Relaxed structures: Ni3Sn with Au on 7 of 18 Ni sites and Pb on 3 of 6 Sn sites

The cell and atoms relaxed within their starting symmetry. The learned potential PET-MAD chose the sites of any additives.

The crystal (Au7Ni11Pb3Sn3), relaxed in r2SCAN:
24
Lattice="7.0917 0.1329 -0.0714 0.7519 7.2555 -0.1751 0.5587 0.4256 7.3496" pbc="T T T"
Sn 3.577 5.492 0.282
Ni 6.702 2.204 0.419
Ni 5.879 6.723 0.422
Ni 2.153 3.211 0.595
Au 1.323 7.009 1.212
Ni 4.67 3.355 1.411
Sn 6.985 4.597 1.431
Au 3.135 1.009 1.762
Ni 4.899 5.775 2.52
Au 0.891 2.197 2.867
Au 2.801 4.194 3.002
Pb 5.56 0.834 3.129
Au 5.518 3.623 3.979
Au 7.268 5.702 4.248
Pb 3.039 6.777 4.289
Ni 3.49 1.943 4.458
Ni 5.36 7.052 5.519
Pb 1.379 3.181 5.611
Ni 3.721 4.463 5.587
Au 7.114 0.738 5.936
Ni 6.206 4.717 6.501
Sn 4.878 2.345 6.647
Ni 2.616 1.046 6.72
Ni 1.663 5.583 6.693
